Relaxed structures from a DFT study of Co on W's site beside an adatom of H in free-standing monolayer 2H-WS2

They can include metastable forms and reference structures, such as a clean host or a free molecule. Learned potentials proposed many of the starting structures, and made any amorphous part.

A slab (CoHS72W35, charge +2), relaxed in r2SCAN+rVV10:
109
Lattice="19.0199 0 0 -9.5099 16.4717 0 0 0 19" pbc="T T F"
S 0.022 1.843 7.302
S 3.196 1.844 7.287
S 6.36 1.836 7.314
S 9.522 1.832 7.337
S -1.589 4.567 7.328
S 1.595 4.604 7.297
S 4.771 4.588 7.314
S 7.937 4.581 7.331
S 11.1 4.571 7.345
S 14.263 4.552 7.35
S -3.177 7.311 7.333
S -0.003 7.326 7.32
S 3.178 7.33 7.326
S 6.349 7.329 7.337
S 9.51 7.326 7.345
S 12.674 7.316 7.34
S -4.766 10.063 7.333
S -1.587 10.064 7.329
S 1.589 10.069 7.338
S 11.075 10.074 7.35
S -6.348 12.811 7.328
S -3.166 12.805 7.32
S 0.006 12.811 7.338
S -4.724 15.549 7.297
S -7.902 15.568 7.302
S -1.572 15.557 7.326
S 12.691 1.822 7.37
S 15.857 1.759 7.408
S 4.759 10.073 7.357
S 7.925 10.078 7.37
S 3.179 12.815 7.376
S 6.338 12.826 7.421
S 9.452 12.851 7.408
S 4.768 15.546 7.421
S 1.594 15.555 7.358
S 8.029 15.616 7.686
Co 0.281 0.162 8.714
W 1.598 2.77 8.843
W -6.311 16.469 8.843
W 6.345 0.006 8.879
W 9.506 0.004 8.904
W 12.663 0.001 8.946
W 7.93 2.748 8.892
W 11.094 2.745 8.916
W 14.273 2.739 8.939
W -1.566 2.751 8.901
W 4.767 2.751 8.869
W 0.008 5.491 8.879
W 3.179 5.49 8.879
W 6.346 5.492 8.892
W 9.513 5.492 8.904
W 12.682 5.488 8.909
W 15.846 5.479 8.9
W -1.588 8.231 8.89
W 1.583 8.231 8.892
W 4.757 8.229 8.904
W 7.925 8.233 8.916
W 11.095 8.237 8.909
W 14.261 8.232 8.899
W -3.175 10.979 8.89
W -0.005 10.977 8.898
W 3.162 10.972 8.921
W 6.333 10.964 8.946
W 9.51 10.99 8.939
W 12.669 10.982 8.9
W -7.909 13.738 8.901
W -4.75 13.731 8.879
W -1.589 13.726 8.892
W 1.574 13.723 8.921
W 4.737 13.715 8.978
W 7.87 13.681 9.053
W 6.273 16.445 9.054
S 0.019 1.739 10.33
S -7.994 15.617 10.33
S 3.17 1.829 10.413
S 6.337 1.833 10.446
S 1.591 4.568 10.437
S 4.757 4.57 10.446
S -4.758 15.563 10.437
S 9.499 1.833 10.47
S 12.667 1.844 10.498
S 15.868 1.851 10.522
S -1.565 4.58 10.453
S 7.924 4.574 10.461
S 11.093 4.58 10.474
S 14.268 4.586 10.481
S -3.168 7.317 10.459
S -0.002 7.314 10.451
S 3.165 7.307 10.455
S 6.338 7.308 10.47
S 9.514 7.315 10.474
S 12.683 7.321 10.47
S 1.568 10.049 10.468
S 4.735 10.035 10.488
S 7.931 10.046 10.498
S -4.756 10.068 10.459
S -1.593 10.06 10.456
S 11.106 10.062 10.481
S -6.325 12.825 10.453
S -3.176 12.812 10.451
S -0.022 12.804 10.468
S 3.128 12.786 10.505
S 9.538 12.815 10.522
S -1.598 15.557 10.456
S 1.549 15.553 10.488
S 6.277 12.736 10.558
S 4.659 15.538 10.558
S 7.788 15.476 10.768
H 6.948 14.991 11.713

A slab (CoHS72W35, charge +2), relaxed in r2SCAN+rVV10:
109
Lattice="19.0199 0 0 -9.5099 16.4717 0 0 0 19" pbc="T T F"
S -0.024 1.846 7.7
S 9.493 1.833 7.73
S 12.656 1.837 7.702
S 15.821 1.846 7.677
S -1.597 4.606 7.688
S 1.59 4.565 7.725
S 7.916 4.571 7.741
S 11.079 4.583 7.722
S 14.246 4.591 7.703
S -3.178 7.332 7.717
S 0.004 7.325 7.713
S 3.179 7.309 7.729
S 6.346 7.316 7.737
S 9.508 7.328 7.741
S 12.668 7.332 7.73
S -1.588 10.07 7.732
S 1.589 10.063 7.721
S 4.768 10.062 7.728
S 7.949 10.079 7.749
S -0.006 12.81 7.731
S 3.167 12.804 7.712
S 6.35 12.81 7.723
S 1.57 15.556 7.716
S 4.722 15.55 7.687
S 7.9 15.568 7.7
S 3.159 1.746 7.819
S 6.323 1.821 7.771
S 4.755 4.546 7.75
S -4.759 10.075 7.754
S 11.093 10.083 7.77
S -6.337 12.833 7.835
S -3.18 12.816 7.779
S 9.576 12.862 7.818
S -4.772 15.542 7.835
S -1.596 15.554 7.754
S -8.034 15.619 8.136
Co 18.713 0.176 9.118
W 15.815 0 9.235
W 17.416 2.775 9.236
W 6.361 0.001 9.347
W 9.515 0.004 9.296
W 12.672 0.007 9.268
W 4.743 2.735 9.343
W 7.925 2.745 9.312
W 11.087 2.749 9.282
W 1.566 2.755 9.3
W 14.249 2.753 9.257
W -0.009 5.491 9.272
W 3.173 5.478 9.297
W 6.336 5.488 9.307
W 9.505 5.493 9.298
W 12.672 5.493 9.282
W 15.839 5.492 9.269
W -1.583 8.23 9.283
W 1.588 8.231 9.284
W 4.76 8.232 9.295
W 7.925 8.239 9.306
W 11.094 8.235 9.312
W 14.263 8.228 9.296
W -3.159 10.969 9.319
W 0.007 10.976 9.291
W 3.175 10.979 9.283
W 6.351 10.983 9.296
W 9.512 10.995 9.342
W 12.688 10.961 9.347
W -1.57 13.721 9.318
W 1.59 13.726 9.282
W 4.749 13.732 9.271
W 7.905 13.736 9.299
W -4.731 13.712 9.39
W -7.862 13.675 9.481
W -6.264 16.442 9.481
S -0.025 1.757 10.731
S 7.975 15.612 10.73
S 12.68 1.834 10.834
S 15.842 1.833 10.804
S -1.596 4.572 10.829
S 14.26 4.571 10.835
S -3.166 7.307 10.847
S 0.001 7.314 10.844
S 1.595 10.06 10.849
S 3.176 12.812 10.843
S 6.319 12.825 10.849
S 1.599 15.558 10.846
S 4.752 15.566 10.828
S 3.145 1.849 10.935
S 6.356 1.845 10.898
S 9.522 1.834 10.863
S 1.562 4.585 10.85
S 4.751 4.586 10.881
S 7.927 4.58 10.87
S 11.095 4.574 10.852
S 3.168 7.318 10.854
S 6.337 7.322 10.867
S 9.506 7.315 10.869
S 12.682 7.307 10.862
S -4.731 10.029 10.884
S -1.565 10.046 10.862
S 11.089 10.044 10.898
S 4.756 10.068 10.854
S 7.913 10.063 10.88
S -3.117 12.78 10.907
S 0.027 12.802 10.862
S 9.479 12.822 10.934
S -1.541 15.553 10.884
S -6.26 12.714 10.974
S -4.631 15.534 10.974
S -7.552 15.34 11.323
H -8.714 16.017 11.26

A slab (CoHS72W35, net moment 2 μB), relaxed in r2SCAN+rVV10:
109
Lattice="19.0199 0 0 -9.5099 16.4717 0 0 0 19" pbc="T T F"
S 3.184 1.837 7.305
S 6.355 1.83 7.334
S 0.004 1.873 7.31
S -1.596 4.584 7.343
S 1.59 4.616 7.312
S 4.763 4.587 7.334
S -0.002 7.334 7.346
S 3.175 7.336 7.349
S -6.337 12.796 7.343
S -3.159 12.802 7.346
S -7.885 15.537 7.311
S -4.717 15.539 7.312
S -1.568 15.552 7.349
S 9.52 1.828 7.361
S 12.684 1.819 7.392
S 15.836 1.781 7.419
S 7.931 4.578 7.354
S 11.097 4.571 7.369
S 14.261 4.561 7.375
S -3.176 7.319 7.358
S 6.344 7.329 7.361
S 9.508 7.323 7.369
S 12.676 7.317 7.366
S -4.758 10.06 7.357
S -1.582 10.066 7.354
S 1.592 10.076 7.363
S 4.76 10.079 7.38
S 7.918 10.073 7.392
S 11.082 10.068 7.375
S 0.013 12.811 7.363
S 3.188 12.821 7.402
S 6.354 12.838 7.439
S 9.462 12.822 7.418
S 1.599 15.553 7.381
S 4.786 15.554 7.439
S 8.101 15.658 7.738
Co 0.403 0.232 8.721
W 9.508 -0.001 8.926
W 4.758 2.746 8.883
W 7.925 2.744 8.912
W 11.09 2.744 8.937
W 1.582 2.784 8.853
W 17.409 2.77 8.914
W -3.17 5.492 8.923
W 0.005 5.497 8.899
W 3.172 5.495 8.898
W 6.339 5.489 8.912
W 9.509 5.489 8.926
W 12.678 5.49 8.932
W -4.756 8.234 8.924
W -1.587 8.237 8.915
W 1.585 8.238 8.915
W 4.754 8.234 8.926
W 7.923 8.231 8.937
W 11.095 8.233 8.932
W -6.337 10.979 8.923
W -3.169 10.978 8.915
W -0.001 10.98 8.923
W 3.167 10.976 8.945
W -4.746 13.726 8.899
W -1.582 13.723 8.915
W 1.58 13.724 8.945
W 11.104 13.69 8.914
W -6.307 16.448 8.853
W -3.164 16.469 8.898
W 14.258 2.746 8.958
W 6.331 10.972 8.966
W 9.508 10.974 8.958
W 4.751 13.723 8.997
W 3.158 16.467 8.967
W 15.795 0.005 9.064
W 7.903 13.674 9.064
S 0.006 1.745 10.334
S -7.995 15.603 10.334
S 3.156 1.821 10.417
S 6.327 1.829 10.46
S 9.495 1.83 10.488
S 12.661 1.84 10.517
S 15.853 1.875 10.539
S -1.567 4.587 10.478
S 1.585 4.568 10.456
S 4.748 4.564 10.46
S 7.917 4.57 10.479
S 11.089 4.578 10.494
S 14.265 4.592 10.5
S -3.166 7.323 10.484
S 0.001 7.317 10.472
S 3.164 7.31 10.476
S 6.333 7.306 10.488
S 9.511 7.313 10.494
S 12.682 7.321 10.492
S 4.739 10.041 10.509
S 7.925 10.043 10.517
S -4.751 10.067 10.484
S -1.588 10.063 10.481
S 1.573 10.055 10.491
S 11.11 10.056 10.5
S -6.32 12.82 10.478
S -3.172 12.812 10.472
S -0.015 12.805 10.491
S 3.141 12.794 10.524
S 9.552 12.79 10.539
S -4.76 15.559 10.456
S -1.597 15.555 10.476
S 1.556 15.553 10.509
S 6.298 12.752 10.577
S 4.683 15.548 10.577
S 7.844 15.509 10.742
H 7.011 15.027 11.695

A slab (CoHS72W35), relaxed in r2SCAN+rVV10:
109
Lattice="19.0199 0 0 -9.5099 16.4717 0 0 0 19" pbc="T T F"
S 3.184 1.835 7.337
S -7.785 15.508 7.285
S -4.669 15.53 7.325
S -0.013 1.757 7.398
S 6.358 1.836 7.355
S 9.513 1.836 7.383
S 12.659 1.83 7.415
S 15.788 1.81 7.438
S -1.602 4.542 7.381
S 1.574 4.565 7.359
S 4.756 4.585 7.365
S 7.925 4.59 7.378
S 11.086 4.587 7.392
S 14.246 4.576 7.405
S -3.174 7.306 7.386
S -0.003 7.303 7.383
S 3.17 7.318 7.383
S 6.341 7.339 7.388
S 9.502 7.342 7.392
S 12.669 7.332 7.39
S -1.574 10.049 7.38
S -4.751 10.056 7.38
S 1.596 10.061 7.391
S 4.762 10.082 7.408
S 7.923 10.101 7.415
S 11.077 10.091 7.394
S -6.314 12.791 7.368
S -3.137 12.788 7.361
S 0.022 12.801 7.386
S 3.187 12.822 7.424
S 9.462 12.881 7.439
S -1.551 15.548 7.367
S 1.596 15.554 7.399
S 6.35 12.861 7.468
S 4.771 15.573 7.464
S 8.087 15.71 7.791
Co 0.496 0.067 8.766
W 6.371 -0.001 8.917
W 9.511 0.001 8.947
W 1.565 2.729 8.902
W 4.763 2.742 8.911
W 7.921 2.752 8.935
W -0.004 5.461 8.937
W 3.161 5.472 8.932
W 6.335 5.498 8.939
W 9.501 5.505 8.949
W -4.755 8.234 8.949
W -1.586 8.221 8.944
W 1.583 8.223 8.946
W -6.333 10.978 8.943
W -3.158 10.971 8.938
W 0.005 10.969 8.948
W -7.875 13.746 8.923
W -4.713 13.718 8.915
W -1.571 13.717 8.935
W -6.255 16.433 8.871
W 12.651 0.002 8.99
W 17.344 2.729 8.963
W 11.075 2.758 8.961
W 14.224 2.759 8.988
W 12.663 5.507 8.957
W 15.849 5.484 8.955
W 4.751 8.233 8.954
W 7.92 8.252 8.96
W 11.088 8.256 8.954
W 3.166 10.978 8.97
W 6.337 10.988 8.989
W 9.512 11.015 8.976
W 1.581 13.725 8.967
W 4.739 13.737 9.021
W 15.762 0.061 9.095
W 7.889 13.748 9.075
S -0.028 1.625 10.339
S 3.17 1.804 10.448
S -7.875 15.588 10.39
S 6.335 1.829 10.485
S 9.487 1.836 10.511
S 12.631 1.848 10.544
S 1.574 4.526 10.491
S -1.58 4.557 10.518
S 4.748 4.56 10.489
S 7.913 4.58 10.503
S 11.076 4.593 10.519
S 14.244 4.609 10.527
S -3.169 7.316 10.513
S -0.001 7.295 10.501
S 3.162 7.297 10.504
S 6.334 7.318 10.514
S 9.505 7.333 10.516
S 12.673 7.338 10.516
S 1.577 10.046 10.518
S 4.743 10.049 10.531
S -4.745 10.067 10.506
S -1.582 10.052 10.506
S 7.934 10.074 10.536
S 11.103 10.084 10.521
S -6.302 12.821 10.486
S -3.154 12.802 10.496
S -0.008 12.798 10.514
S 3.14 12.797 10.548
S 9.55 12.857 10.543
S -4.711 15.547 10.477
S -1.581 15.551 10.498
S 1.55 15.554 10.534
S 15.792 1.906 10.592
S 6.302 12.779 10.587
S 4.662 15.564 10.604
S 7.802 15.555 10.772
H 6.976 15.044 11.715

A slab (CoHS72W35, net moment 2 μB), relaxed in r2SCAN+rVV10:
109
Lattice="19.0199 0 0 -9.5099 16.4717 0 0 0 19" pbc="T T F"
S 12.661 1.831 7.733
S 15.83 1.841 7.706
S -0.008 1.875 7.719
S -1.592 4.618 7.712
S 1.597 4.581 7.746
S 14.254 4.59 7.732
S -3.176 7.338 7.747
S 0.003 7.333 7.745
S 3.161 12.802 7.746
S 6.341 12.798 7.747
S 4.715 15.541 7.713
S 7.883 15.541 7.72
S 1.567 15.552 7.747
S 3.179 1.768 7.836
S 6.332 1.817 7.797
S 9.496 1.829 7.761
S 4.757 4.556 7.78
S 7.92 4.571 7.77
S 11.085 4.58 7.752
S 3.177 7.317 7.758
S 6.345 7.317 7.767
S 9.511 7.326 7.769
S 12.674 7.332 7.76
S -4.759 10.081 7.782
S -1.591 10.076 7.763
S 1.585 10.066 7.753
S 4.761 10.061 7.759
S 7.942 10.072 7.78
S 11.101 10.079 7.797
S -3.189 12.822 7.809
S -0.012 12.811 7.763
S 9.567 12.833 7.836
S -1.6 15.552 7.782
S -6.352 12.844 7.856
S -4.79 15.55 7.856
S -8.115 15.665 8.201
Co 18.592 0.248 9.132
W 9.512 -0.001 9.325
W 12.671 -0.001 9.297
W 7.928 2.745 9.339
W 11.092 2.746 9.31
W 14.256 2.75 9.282
W -1.591 2.79 9.256
W 1.61 2.774 9.322
W -3.174 5.498 9.296
W -0.006 5.497 9.299
W 3.17 5.492 9.326
W 6.34 5.49 9.334
W 9.509 5.49 9.325
W 12.678 5.492 9.31
W -4.754 8.234 9.325
W -1.584 8.238 9.314
W 1.588 8.236 9.315
W 4.756 8.235 9.324
W 7.925 8.235 9.334
W 11.096 8.233 9.338
W -3.163 10.975 9.347
W 0.003 10.979 9.323
W 3.171 10.978 9.315
W 6.338 10.98 9.326
W -1.576 13.723 9.347
W 1.583 13.724 9.314
W 4.746 13.728 9.3
W 7.913 13.689 9.323
W 6.299 16.454 9.256
W 4.759 2.742 9.367
W -6.328 10.97 9.373
W 9.514 10.978 9.367
W -4.746 13.72 9.413
W -3.155 16.466 9.373
W 3.234 -0.002 9.496
W -7.893 13.67 9.495
S -0.014 1.77 10.747
S 7.971 15.599 10.747
S 15.853 1.828 10.82
S 6.361 1.84 10.922
S 9.524 1.831 10.888
S 12.688 1.831 10.858
S -1.59 4.575 10.856
S 1.566 4.592 10.882
S 4.755 4.592 10.904
S 7.93 4.579 10.895
S 11.101 4.572 10.877
S 14.268 4.568 10.858
S -3.164 7.311 10.875
S 0 7.318 10.871
S 3.167 7.324 10.885
S 6.337 7.322 10.893
S 9.509 7.313 10.895
S 12.686 7.307 10.887
S -4.734 10.036 10.911
S 11.096 10.042 10.922
S -1.569 10.053 10.891
S 1.59 10.062 10.88
S 4.75 10.066 10.885
S 7.91 10.056 10.904
S -3.131 12.788 10.93
S 0.019 12.804 10.892
S 3.172 12.812 10.872
S 6.316 12.818 10.883
S -1.549 15.552 10.911
S 1.596 15.556 10.875
S 4.753 15.561 10.857
S 3.164 1.876 10.954
S -6.28 12.731 10.998
S 9.467 12.792 10.954
S -4.656 15.544 10.998
H -8.79 16.058 11.129
S -7.63 15.384 11.294

A slab (CoHS72W35, net moment 4 μB), relaxed in r2SCAN+rVV10:
109
Lattice="19.0199 0 0 -9.5099 16.4717 0 0 0 19" pbc="T T F"
S 3.144 1.814 7.343
S 6.335 1.827 7.335
S 9.51 1.83 7.344
S -0.012 1.903 7.34
S -1.599 4.604 7.344
S 1.585 4.614 7.331
S 4.751 4.571 7.335
S 7.922 4.573 7.342
S 11.092 4.573 7.349
S -3.173 7.327 7.344
S -0.001 7.337 7.338
S 3.173 7.332 7.34
S 6.34 7.319 7.344
S 9.507 7.318 7.348
S 12.677 7.318 7.349
S -4.75 10.058 7.344
S -1.579 10.068 7.342
S 1.591 10.073 7.343
S -6.321 12.784 7.343
S -3.155 12.801 7.338
S 0.01 12.812 7.343
S -7.867 15.508 7.339
S -4.721 15.536 7.331
S -1.573 15.552 7.34
S 12.679 1.829 7.361
S 15.841 1.821 7.376
S 14.259 4.576 7.353
S 4.76 10.07 7.351
S 7.924 10.064 7.361
S 11.093 10.059 7.353
S 3.181 12.816 7.361
S 6.347 12.816 7.373
S 9.499 12.807 7.375
S 1.592 15.557 7.351
S 4.763 15.559 7.373
S 8.017 15.609 7.563
W 9.511 0 8.908
Co 0.209 0.12 8.875
W 4.743 2.738 8.894
W 7.918 2.741 8.903
W 11.087 2.746 8.914
W -1.605 2.786 8.914
W 1.554 2.793 8.892
W 14.257 2.755 8.927
W -3.177 5.507 8.913
W -0.001 5.514 8.903
W 3.174 5.5 8.899
W 6.334 5.485 8.903
W 9.505 5.487 8.909
W 12.674 5.491 8.913
W -4.754 8.235 8.91
W -1.585 8.242 8.906
W 1.586 8.244 8.904
W 4.756 8.235 8.908
W 7.922 8.227 8.914
W 11.093 8.229 8.913
W -6.329 10.965 8.912
W -3.163 10.976 8.906
W 0.005 10.983 8.906
W 3.171 10.979 8.915
W 6.334 10.974 8.927
W 9.515 10.969 8.927
W -7.899 13.688 8.913
W -4.734 13.712 8.903
W -1.577 13.722 8.904
W 1.585 13.727 8.915
W 4.756 13.726 8.937
W -6.313 16.419 8.891
W -3.159 16.469 8.899
W 3.162 16.469 8.927
W 15.787 0.022 8.97
W 7.914 13.66 8.97
S 3.141 1.812 10.437
S -0.001 1.883 10.446
S -7.879 15.528 10.445
S 6.327 1.828 10.461
S 9.498 1.83 10.472
S 12.665 1.837 10.485
S 15.842 1.863 10.499
S -1.587 4.61 10.476
S 1.588 4.604 10.464
S 4.747 4.564 10.461
S 7.916 4.57 10.466
S 11.087 4.576 10.475
S 14.258 4.59 10.481
S -3.169 7.332 10.475
S 0.001 7.335 10.47
S 3.17 7.323 10.467
S 6.335 7.309 10.471
S 9.507 7.312 10.475
S 12.679 7.32 10.475
S 7.924 10.048 10.484
S -4.744 10.06 10.475
S -1.58 10.068 10.47
S 1.584 10.066 10.473
S 4.748 10.053 10.48
S 11.105 10.051 10.481
S -6.31 12.791 10.476
S -3.156 12.804 10.469
S 0 12.809 10.473
S 3.159 12.804 10.483
S 6.314 12.777 10.514
S 9.536 12.787 10.498
S -4.728 15.543 10.463
S 4.713 15.55 10.515
S 7.904 15.544 10.522
S -1.582 15.553 10.467
S 1.571 15.555 10.48
H 7.276 15.18 11.669

A slab (CoHS72W35, net moment 4 μB), relaxed in r2SCAN+rVV10:
109
Lattice="19.0199 0 0 -9.5099 16.4717 0 0 0 19" pbc="T T F"
S 6.337 1.825 7.821
S 9.506 1.829 7.793
S 12.68 1.827 7.776
S 15.871 1.817 7.774
S 0.015 1.913 7.769
S -1.584 4.618 7.771
S 1.603 4.598 7.794
S 4.76 4.569 7.81
S 7.926 4.572 7.8
S 11.095 4.575 7.788
S 14.267 4.576 7.776
S -3.173 7.336 7.786
S 0.003 7.337 7.786
S 3.176 7.325 7.795
S 6.344 7.317 7.801
S 9.513 7.32 7.8
S 12.679 7.324 7.793
S -4.76 10.076 7.808
S -1.592 10.076 7.795
S 1.581 10.068 7.791
S 4.753 10.058 7.795
S 7.933 10.064 7.809
S 11.097 10.07 7.821
S -3.188 12.821 7.828
S -0.013 12.811 7.795
S 3.157 12.799 7.786
S 6.329 12.783 7.794
S 4.718 15.534 7.77
S 7.86 15.501 7.769
S -1.597 15.555 7.808
S 1.57 15.551 7.786
S 3.179 1.8 7.851
S -6.354 12.831 7.857
S 9.54 12.818 7.851
S -4.78 15.558 7.858
S -8.023 15.612 8.063
Co 18.797 0.128 9.254
W 11.102 2.741 9.347
W 14.276 2.738 9.331
W -1.557 2.791 9.322
W -3.173 5.5 9.34
W 0.002 5.511 9.348
W 12.686 5.486 9.347
W 4.738 13.713 9.348
W 6.314 16.424 9.322
W 3.16 16.468 9.34
W 9.51 -0.001 9.358
W 7.933 2.745 9.367
W 1.608 2.783 9.368
W 4.762 2.751 9.39
W 3.178 5.505 9.365
W 6.346 5.49 9.366
W 9.515 5.487 9.358
W -4.755 8.235 9.358
W -1.584 8.243 9.352
W 1.586 8.241 9.355
W 4.755 8.235 9.361
W 7.927 8.23 9.366
W 11.098 8.228 9.367
W -6.333 10.972 9.39
W -3.169 10.978 9.372
W -0.003 10.982 9.358
W 3.165 10.976 9.355
W 6.331 10.966 9.364
W 9.508 10.971 9.39
W -4.755 13.725 9.417
W -1.583 13.726 9.372
W 1.579 13.722 9.352
W 7.902 13.687 9.368
W -3.159 16.469 9.39
W 3.222 0.018 9.474
W 11.106 13.671 9.474
S 6.36 1.839 10.944
S 9.526 1.83 10.92
S 12.696 1.828 10.901
S 15.879 1.813 10.869
S 0.001 1.874 10.883
S -1.588 4.597 10.903
S 1.584 4.61 10.926
S 4.762 4.593 10.936
S 7.935 4.576 10.926
S 11.106 4.568 10.913
S 14.274 4.562 10.902
S -3.168 7.319 10.913
S -0.001 7.331 10.916
S 3.169 7.331 10.925
S 6.341 7.319 10.927
S 9.513 7.31 10.926
S 12.687 7.306 10.92
S -4.743 10.046 10.937
S 7.913 10.05 10.936
S 11.097 10.043 10.944
S -1.579 10.062 10.925
S 1.583 10.067 10.92
S 4.745 10.06 10.925
S -3.149 12.798 10.948
S 0.006 12.807 10.925
S 3.16 12.806 10.916
S 6.309 12.794 10.926
S 4.735 15.548 10.903
S 7.887 15.533 10.883
S -1.562 15.555 10.937
S 1.587 15.554 10.913
S 3.176 1.873 10.971
S -6.301 12.753 10.996
S 9.476 12.784 10.971
S -4.686 15.551 10.995
S -7.689 15.42 11.231
H -8.87 16.097 11.176

A slab (CoHS72W35, charge +1, net moment 1 μB), relaxed in r2SCAN+rVV10:
109
Lattice="19.0199 0 0 -9.5099 16.4717 0 0 0 19" pbc="T T F"
S 3.189 1.842 7.309
S 6.355 1.83 7.338
S 0.027 1.921 7.283
S -1.589 4.589 7.345
S 1.602 4.638 7.306
S 4.771 4.588 7.331
S -0.003 7.345 7.338
S 3.179 7.344 7.344
S -4.75 15.551 7.327
S 9.525 1.826 7.362
S 12.701 1.815 7.392
S 15.872 1.754 7.42
S 14.271 4.548 7.37
S 7.938 4.573 7.353
S 11.106 4.563 7.368
S -3.177 7.32 7.355
S 6.349 7.324 7.359
S 9.513 7.315 7.368
S 12.679 7.309 7.364
S -4.767 10.065 7.359
S -1.591 10.074 7.353
S 1.588 10.081 7.361
S 4.759 10.074 7.378
S 7.919 10.062 7.392
S 11.081 10.06 7.377
S -6.36 12.809 7.352
S -3.177 12.812 7.351
S 0.003 12.817 7.364
S 3.183 12.818 7.4
S 6.349 12.82 7.441
S 9.46 12.807 7.428
S 4.786 15.542 7.445
S -7.954 15.576 7.353
S -1.581 15.557 7.354
S 1.598 15.554 7.382
S 8.084 15.616 7.736
Co 0.287 0.304 8.735
W 6.331 0.003 8.904
W 9.506 0 8.928
W 7.93 2.742 8.914
W 11.101 2.738 8.937
W -1.551 2.763 8.906
W 1.597 2.809 8.851
W 4.761 2.753 8.887
W -3.17 5.489 8.919
W 0.012 5.513 8.893
W 3.183 5.505 8.895
W 6.346 5.487 8.911
W 9.516 5.482 8.926
W 12.689 5.48 8.93
W -1.588 8.241 8.912
W 1.584 8.242 8.911
W 4.757 8.232 8.924
W 7.926 8.221 8.938
W 11.098 8.223 8.932
W 14.262 8.233 8.922
W -3.179 10.983 8.916
W -0.007 10.984 8.922
W 3.164 10.975 8.943
W 12.672 10.981 8.927
W -4.767 13.734 8.908
W -1.593 13.728 8.918
W 1.576 13.723 8.945
W 11.081 13.691 8.932
W -6.34 16.468 8.871
W 14.286 2.734 8.955
W 6.33 10.957 8.968
W 9.505 10.959 8.964
W 4.747 13.71 9
W 3.164 16.467 8.967
W 7.895 13.644 9.079
W 6.31 16.436 9.062
S -8.056 15.621 10.338
S 0.042 1.805 10.357
S 3.158 1.838 10.427
S 6.329 1.832 10.465
S 9.502 1.829 10.491
S 12.681 1.838 10.516
S 15.892 1.846 10.529
S -1.559 4.591 10.465
S 1.596 4.596 10.453
S 4.754 4.571 10.462
S 7.924 4.567 10.48
S 11.099 4.571 10.494
S 14.278 4.578 10.499
S -3.165 7.322 10.481
S 0 7.327 10.471
S 3.166 7.317 10.474
S 6.336 7.302 10.489
S 9.516 7.303 10.496
S 12.688 7.311 10.492
S 4.734 10.034 10.51
S 7.923 10.027 10.522
S 11.111 10.043 10.504
S -4.757 10.067 10.485
S -1.595 10.067 10.479
S 1.569 10.057 10.489
S -6.335 12.822 10.488
S -3.184 12.818 10.475
S -0.022 12.808 10.492
S 3.134 12.789 10.526
S -4.784 15.569 10.462
S -1.605 15.56 10.479
S 1.556 15.554 10.509
S 6.284 12.728 10.585
S 9.546 12.765 10.555
S 4.686 15.539 10.571
S 7.829 15.463 10.769
H 6.983 14.995 11.717

A slab (CoHS72W35, charge +1, net moment 1 μB), relaxed in r2SCAN+rVV10:
109
Lattice="19.0199 0 0 -9.5099 16.4717 0 0 0 19" pbc="T T F"
S 12.661 1.832 7.727
S 15.827 1.844 7.699
S -0.031 1.921 7.682
S -1.604 4.64 7.696
S 1.59 4.587 7.739
S 11.078 4.575 7.743
S 14.246 4.591 7.72
S -3.18 7.346 7.733
S 0.004 7.345 7.729
S 3.178 7.319 7.748
S 12.669 7.327 7.749
S 1.592 10.074 7.744
S 3.178 12.813 7.743
S 6.362 12.81 7.747
S 1.579 15.557 7.743
S 4.749 15.553 7.718
S 3.143 1.742 7.827
S 6.313 1.815 7.789
S 9.49 1.827 7.753
S 4.746 4.543 7.767
S 7.911 4.563 7.761
S 6.34 7.309 7.759
S 9.505 7.317 7.761
S -4.758 10.077 7.771
S -1.587 10.081 7.752
S 4.769 10.065 7.752
S 7.942 10.064 7.774
S 11.099 10.066 7.789
S -6.348 12.826 7.85
S -3.184 12.82 7.8
S -0.003 12.817 7.755
S 9.569 12.817 7.836
S -1.6 15.553 7.776
S 7.952 15.577 7.752
S -4.791 15.539 7.855
S -8.091 15.62 8.18
Co 18.712 0.317 9.137
W -1.604 2.814 9.244
W 9.514 0.001 9.319
W 12.686 0.004 9.294
W 15.844 0.002 9.264
W 7.916 2.739 9.331
W 11.087 2.743 9.304
W 1.549 2.766 9.303
W 14.254 2.756 9.276
W -0.013 5.513 9.285
W 3.169 5.488 9.314
W 6.329 5.479 9.325
W 9.501 5.483 9.318
W 12.671 5.489 9.301
W 15.835 5.508 9.284
W -1.584 8.242 9.301
W 1.588 8.241 9.303
W 4.757 8.234 9.316
W 7.921 8.225 9.327
W 11.092 8.223 9.331
W 14.263 8.232 9.314
W -3.162 10.973 9.338
W 0.009 10.984 9.313
W 3.18 10.984 9.308
W 6.348 10.982 9.322
W -1.573 13.723 9.339
W 1.594 13.729 9.308
W 4.768 13.737 9.3
W 7.936 13.691 9.33
W 4.729 2.73 9.356
W 9.516 10.963 9.365
W 12.692 10.955 9.366
W -4.743 13.707 9.407
W -3.161 16.467 9.365
W 11.135 13.639 9.502
W -6.304 16.433 9.485
S 8.037 15.616 10.741
S -0.048 1.824 10.756
S 15.853 1.843 10.819
S -1.6 4.601 10.845
S 3.121 1.843 10.937
S 6.34 1.839 10.913
S 9.517 1.83 10.882
S 12.687 1.835 10.854
S 1.558 4.595 10.859
S 4.74 4.578 10.895
S 7.92 4.572 10.887
S 11.094 4.568 10.87
S 14.262 4.574 10.851
S -3.166 7.317 10.864
S 0 7.327 10.862
S 3.165 7.323 10.874
S 6.331 7.312 10.886
S 9.504 7.303 10.889
S 12.684 7.302 10.879
S -4.73 10.028 10.903
S 7.909 10.044 10.901
S 11.098 10.026 10.919
S -1.565 10.055 10.881
S 1.596 10.067 10.871
S 4.756 10.067 10.878
S -3.125 12.784 10.924
S 0.026 12.807 10.884
S 3.184 12.819 10.866
S 6.331 12.822 10.884
S -1.55 15.553 10.903
S 1.605 15.56 10.869
S 4.778 15.572 10.854
S -6.267 12.706 10.997
S 9.472 12.769 10.962
S -4.661 15.536 10.983
H -8.769 15.994 11.196
S -7.603 15.331 11.318
